Relaxed structures from a DFT study of HF adsorbed on Al-terminated Al3Ta(110)

They can include metastable forms and reference structures, such as a clean host or a free molecule. Learned potentials proposed many of the starting structures, and made any amorphous part.

A slab (Al66FHTa18), relaxed in rev-vdW-DF2 with the first 48 atoms held:
86
Lattice="10.8783 0 0 -2.7196 12.8247 0 0 0 25" pbc="T T F"
Al 1.36 2.138 6
Al 4.079 2.138 6
Al 6.799 2.138 6
Al 9.518 2.138 6
Al -1.36 6.412 6
Al 1.36 6.412 6
Al 4.079 6.412 6
Al 6.799 6.412 6
Al -1.36 10.687 6
Al 1.36 10.687 6
Al 4.079 10.687 6
Al 6.799 10.687 6
Al 0 0 7.36
Ta 2.72 0 7.36
Al 5.439 0 7.36
Ta 8.159 0 7.36
Ta 0 4.275 7.36
Al 2.72 4.275 7.36
Ta 5.439 4.275 7.36
Al 8.159 4.275 7.36
Al 0 8.55 7.36
Ta 2.72 8.55 7.36
Al 5.439 8.55 7.36
Ta 8.159 8.55 7.36
Al 1.36 2.138 8.72
Al 4.079 2.138 8.72
Al 6.799 2.138 8.72
Al 9.518 2.138 8.72
Al -1.36 6.412 8.72
Al 1.36 6.412 8.72
Al 4.079 6.412 8.72
Al 6.799 6.412 8.72
Al -1.36 10.687 8.72
Al 1.36 10.687 8.72
Al 4.079 10.687 8.72
Al 6.799 10.687 8.72
Ta 0 0 10.079
Al 2.72 0 10.079
Ta 5.439 0 10.079
Al 8.159 0 10.079
Al 0 4.275 10.079
Ta 2.72 4.275 10.079
Al 5.439 4.275 10.079
Ta 8.159 4.275 10.079
Ta 0 8.55 10.079
Al 2.72 8.55 10.079
Ta 5.439 8.55 10.079
Al 8.159 8.55 10.079
Al 1.36 2.138 11.412
Al 4.079 2.138 11.413
Al 6.799 2.137 11.412
Al 9.518 2.138 11.414
Al -1.36 6.412 11.408
Al 1.36 6.412 11.414
Al 4.079 6.412 11.412
Al 6.799 6.412 11.41
Al -1.36 10.687 11.409
Al 1.36 10.687 11.412
Al 4.079 10.687 11.414
Al 6.799 10.687 11.409
Ta 2.72 0 12.79
Ta 8.159 -0.001 12.79
Ta 0 4.276 12.79
Ta 5.439 4.275 12.79
Ta 2.72 8.55 12.788
Ta 8.159 8.55 12.792
Al 0 0.001 13.007
Al 5.439 0 13.005
Al 2.72 4.275 13.005
Al 8.159 4.274 13.007
Al 0.002 8.55 13.002
Al 5.438 8.55 13.002
Al -1.355 6.41 14.043
Al 6.795 6.412 14.044
Al -1.355 10.69 14.043
Al 6.795 10.688 14.044
Al 1.359 2.138 14.051
Al 4.079 2.137 14.051
Al 6.799 2.137 14.051
Al 9.519 2.138 14.052
Al 1.361 6.413 14.052
Al 4.078 6.413 14.052
Al 1.361 10.687 14.052
Al 4.078 10.686 14.052
H 8.279 8.55 15.743
F 8.355 8.551 16.694

A slab (Al66FHTa18), relaxed in rev-vdW-DF2 with the first 48 atoms held:
86
Lattice="10.8783 0 0 -2.7196 12.8247 0 0 0 25" pbc="T T F"
Al 1.36 2.138 6
Al 4.079 2.138 6
Al 6.799 2.138 6
Al 9.518 2.138 6
Al -1.36 6.412 6
Al 1.36 6.412 6
Al 4.079 6.412 6
Al 6.799 6.412 6
Al -1.36 10.687 6
Al 1.36 10.687 6
Al 4.079 10.687 6
Al 6.799 10.687 6
Al 0 0 7.36
Ta 2.72 0 7.36
Al 5.439 0 7.36
Ta 8.159 0 7.36
Ta 0 4.275 7.36
Al 2.72 4.275 7.36
Ta 5.439 4.275 7.36
Al 8.159 4.275 7.36
Al 0 8.55 7.36
Ta 2.72 8.55 7.36
Al 5.439 8.55 7.36
Ta 8.159 8.55 7.36
Al 1.36 2.138 8.72
Al 4.079 2.138 8.72
Al 6.799 2.138 8.72
Al 9.518 2.138 8.72
Al -1.36 6.412 8.72
Al 1.36 6.412 8.72
Al 4.079 6.412 8.72
Al 6.799 6.412 8.72
Al -1.36 10.687 8.72
Al 1.36 10.687 8.72
Al 4.079 10.687 8.72
Al 6.799 10.687 8.72
Ta 0 0 10.079
Al 2.72 0 10.079
Ta 5.439 0 10.079
Al 8.159 0 10.079
Al 0 4.275 10.079
Ta 2.72 4.275 10.079
Al 5.439 4.275 10.079
Ta 8.159 4.275 10.079
Ta 0 8.55 10.079
Al 2.72 8.55 10.079
Ta 5.439 8.55 10.079
Al 8.159 8.55 10.079
Al 1.36 2.137 11.412
Al 4.079 2.137 11.41
Al 6.799 2.137 11.408
Al 9.518 2.138 11.414
Al -1.36 6.412 11.412
Al 1.36 6.412 11.414
Al 4.079 6.412 11.409
Al 6.799 6.413 11.409
Al -1.36 10.687 11.413
Al 1.36 10.687 11.412
Al 4.079 10.687 11.414
Al 6.799 10.687 11.412
Ta 2.72 0 12.79
Ta 8.159 0.001 12.79
Ta 0 4.275 12.788
Ta 5.44 4.275 12.792
Ta 2.72 8.549 12.79
Ta 8.159 8.55 12.79
Al 0 0 13.005
Al 5.439 -0.001 13.007
Al 2.718 4.275 13.002
Al 8.161 4.275 13.002
Al 0 8.55 13.005
Al 5.439 8.551 13.007
Al 4.075 2.136 14.044
Al 6.804 2.136 14.044
Al 4.075 6.413 14.044
Al 6.804 6.414 14.044
Al 1.359 2.138 14.052
Al 9.52 2.138 14.052
Al -1.358 6.412 14.052
Al 1.359 6.411 14.052
Al -1.36 10.687 14.051
Al 1.36 10.687 14.052
Al 4.08 10.687 14.052
Al 6.799 10.688 14.052
H 5.502 4.274 15.745
F 5.543 4.274 16.698

A slab (Al66FHTa18), relaxed in rev-vdW-DF2 with the first 48 atoms held:
86
Lattice="10.8783 0 0 -2.7196 12.8247 0 0 0 25" pbc="T T F"
Al 1.36 2.138 6
Al 4.079 2.138 6
Al 6.799 2.138 6
Al 9.518 2.138 6
Al -1.36 6.412 6
Al 1.36 6.412 6
Al 4.079 6.412 6
Al 6.799 6.412 6
Al -1.36 10.687 6
Al 1.36 10.687 6
Al 4.079 10.687 6
Al 6.799 10.687 6
Al 0 0 7.36
Ta 2.72 0 7.36
Al 5.439 0 7.36
Ta 8.159 0 7.36
Ta 0 4.275 7.36
Al 2.72 4.275 7.36
Ta 5.439 4.275 7.36
Al 8.159 4.275 7.36
Al 0 8.55 7.36
Ta 2.72 8.55 7.36
Al 5.439 8.55 7.36
Ta 8.159 8.55 7.36
Al 1.36 2.138 8.72
Al 4.079 2.138 8.72
Al 6.799 2.138 8.72
Al 9.518 2.138 8.72
Al -1.36 6.412 8.72
Al 1.36 6.412 8.72
Al 4.079 6.412 8.72
Al 6.799 6.412 8.72
Al -1.36 10.687 8.72
Al 1.36 10.687 8.72
Al 4.079 10.687 8.72
Al 6.799 10.687 8.72
Ta 0 0 10.079
Al 2.72 0 10.079
Ta 5.439 0 10.079
Al 8.159 0 10.079
Al 0 4.275 10.079
Ta 2.72 4.275 10.079
Al 5.439 4.275 10.079
Ta 8.159 4.275 10.079
Ta 0 8.55 10.079
Al 2.72 8.55 10.079
Ta 5.439 8.55 10.079
Al 8.159 8.55 10.079
Al 1.359 2.137 11.412
Al 4.079 2.137 11.414
Al 6.799 2.138 11.412
Al 9.518 2.138 11.413
Al -1.36 6.412 11.412
Al 1.36 6.412 11.409
Al 4.079 6.412 11.408
Al 6.799 6.412 11.414
Al -1.36 10.687 11.414
Al 1.36 10.687 11.408
Al 4.079 10.688 11.409
Al 6.799 10.687 11.412
Ta 2.72 -0.001 12.79
Ta 8.159 0 12.79
Ta 0 4.275 12.79
Ta 5.439 4.276 12.79
Ta 2.72 8.55 12.791
Ta 8.159 8.55 12.788
Al 0 0 13.005
Al 5.439 0.001 13.007
Al 2.72 4.274 13.007
Al 8.159 4.275 13.005
Al -0.002 8.55 13.002
Al 5.441 8.55 13.002
Al 1.355 6.411 14.044
Al 4.084 6.411 14.043
Al 1.355 10.688 14.044
Al 4.084 10.689 14.043
Al 1.36 2.137 14.051
Al 4.079 2.138 14.052
Al 6.799 2.138 14.051
Al 9.519 2.138 14.051
Al -1.361 6.413 14.052
Al 6.8 6.413 14.052
Al -1.361 10.686 14.052
Al 6.8 10.687 14.052
H 2.738 8.549 15.736
F 2.749 8.55 16.689

A slab (Al66FHTa18), relaxed in rev-vdW-DF2 with the first 48 atoms held:
86
Lattice="10.8783 0 0 -2.7196 12.8247 0 0 0 25" pbc="T T F"
Al 1.36 2.138 6
Al 4.079 2.138 6
Al 6.799 2.138 6
Al 9.518 2.138 6
Al -1.36 6.412 6
Al 1.36 6.412 6
Al 4.079 6.412 6
Al 6.799 6.412 6
Al -1.36 10.687 6
Al 1.36 10.687 6
Al 4.079 10.687 6
Al 6.799 10.687 6
Al 0 0 7.36
Ta 2.72 0 7.36
Al 5.439 0 7.36
Ta 8.159 0 7.36
Ta 0 4.275 7.36
Al 2.72 4.275 7.36
Ta 5.439 4.275 7.36
Al 8.159 4.275 7.36
Al 0 8.55 7.36
Ta 2.72 8.55 7.36
Al 5.439 8.55 7.36
Ta 8.159 8.55 7.36
Al 1.36 2.138 8.72
Al 4.079 2.138 8.72
Al 6.799 2.138 8.72
Al 9.518 2.138 8.72
Al -1.36 6.412 8.72
Al 1.36 6.412 8.72
Al 4.079 6.412 8.72
Al 6.799 6.412 8.72
Al -1.36 10.687 8.72
Al 1.36 10.687 8.72
Al 4.079 10.687 8.72
Al 6.799 10.687 8.72
Ta 0 0 10.079
Al 2.72 0 10.079
Ta 5.439 0 10.079
Al 8.159 0 10.079
Al 0 4.275 10.079
Ta 2.72 4.275 10.079
Al 5.439 4.275 10.079
Ta 8.159 4.275 10.079
Ta 0 8.55 10.079
Al 2.72 8.55 10.079
Ta 5.439 8.55 10.079
Al 8.159 8.55 10.079
Al 1.36 2.138 11.412
Al 4.079 2.138 11.413
Al 6.799 2.137 11.412
Al 9.518 2.138 11.414
Al -1.36 6.412 11.409
Al 1.36 6.412 11.414
Al 4.079 6.412 11.412
Al 6.799 6.412 11.409
Al -1.36 10.688 11.41
Al 1.36 10.688 11.412
Al 4.079 10.687 11.414
Al 6.799 10.687 11.408
Ta 2.719 0 12.79
Ta 8.159 -0.001 12.79
Ta 0 4.276 12.79
Ta 5.439 4.275 12.79
Ta 2.719 8.55 12.788
Ta 8.159 8.55 12.792
Al 0 0.001 13.007
Al 5.439 0 13.005
Al 2.719 4.275 13.005
Al 8.159 4.274 13.007
Al 5.437 8.55 13.002
Al 0.002 8.55 13.002
Al -1.356 6.412 14.044
Al 6.794 6.411 14.044
Al -1.355 10.689 14.044
Al 6.794 10.689 14.044
Al 1.359 2.138 14.051
Al 4.079 2.138 14.051
Al 6.799 2.137 14.051
Al 9.518 2.138 14.052
Al 1.361 6.413 14.052
Al 4.078 6.413 14.052
Al 1.361 10.687 14.052
Al 4.078 10.686 14.052
H 8.12 8.559 15.748
F 8.094 8.566 16.701

A slab (Al66FHTa18), relaxed in rev-vdW-DF2 with the first 48 atoms held:
86
Lattice="10.8783 0 0 -2.7196 12.8247 0 0 0 25" pbc="T T F"
Al 1.36 2.138 6
Al 4.079 2.138 6
Al 6.799 2.138 6
Al 9.518 2.138 6
Al -1.36 6.412 6
Al 1.36 6.412 6
Al 4.079 6.412 6
Al 6.799 6.412 6
Al -1.36 10.687 6
Al 1.36 10.687 6
Al 4.079 10.687 6
Al 6.799 10.687 6
Al 0 0 7.36
Ta 2.72 0 7.36
Al 5.439 0 7.36
Ta 8.159 0 7.36
Ta 0 4.275 7.36
Al 2.72 4.275 7.36
Ta 5.439 4.275 7.36
Al 8.159 4.275 7.36
Al 0 8.55 7.36
Ta 2.72 8.55 7.36
Al 5.439 8.55 7.36
Ta 8.159 8.55 7.36
Al 1.36 2.138 8.72
Al 4.079 2.138 8.72
Al 6.799 2.138 8.72
Al 9.518 2.138 8.72
Al -1.36 6.412 8.72
Al 1.36 6.412 8.72
Al 4.079 6.412 8.72
Al 6.799 6.412 8.72
Al -1.36 10.687 8.72
Al 1.36 10.687 8.72
Al 4.079 10.687 8.72
Al 6.799 10.687 8.72
Ta 0 0 10.079
Al 2.72 0 10.079
Ta 5.439 0 10.079
Al 8.159 0 10.079
Al 0 4.275 10.079
Ta 2.72 4.275 10.079
Al 5.439 4.275 10.079
Ta 8.159 4.275 10.079
Ta 0 8.55 10.079
Al 2.72 8.55 10.079
Ta 5.439 8.55 10.079
Al 8.159 8.55 10.079
Al 1.36 2.138 11.408
Al 4.079 2.138 11.414
Al 6.799 2.137 11.412
Al 9.518 2.137 11.41
Al -1.36 6.412 11.409
Al 1.36 6.412 11.409
Al 4.08 6.412 11.412
Al 6.799 6.412 11.414
Al -1.36 10.687 11.414
Al 1.36 10.687 11.412
Al 4.079 10.687 11.413
Al 6.799 10.687 11.412
Ta 2.72 0.001 12.79
Ta 8.159 0 12.79
Ta 0 4.275 12.792
Ta 5.439 4.275 12.788
Ta 2.72 8.55 12.79
Ta 8.159 8.549 12.79
Al 0 -0.001 13.007
Al 5.439 0 13.005
Al 2.722 4.275 13.002
Al 8.157 4.275 13.002
Al 5.439 8.55 13.005
Al 0 8.551 13.007
Al 1.365 2.136 14.043
Al 9.514 2.136 14.044
Al 1.365 6.414 14.043
Al 9.514 6.413 14.044
Al 4.081 2.138 14.052
Al 6.798 2.138 14.052
Al 4.081 6.412 14.052
Al 6.798 6.411 14.052
Al -1.36 10.687 14.052
Al 1.36 10.688 14.051
Al 4.079 10.687 14.051
Al 6.799 10.687 14.051
H 0.039 4.271 15.74
F 0.064 4.272 16.693
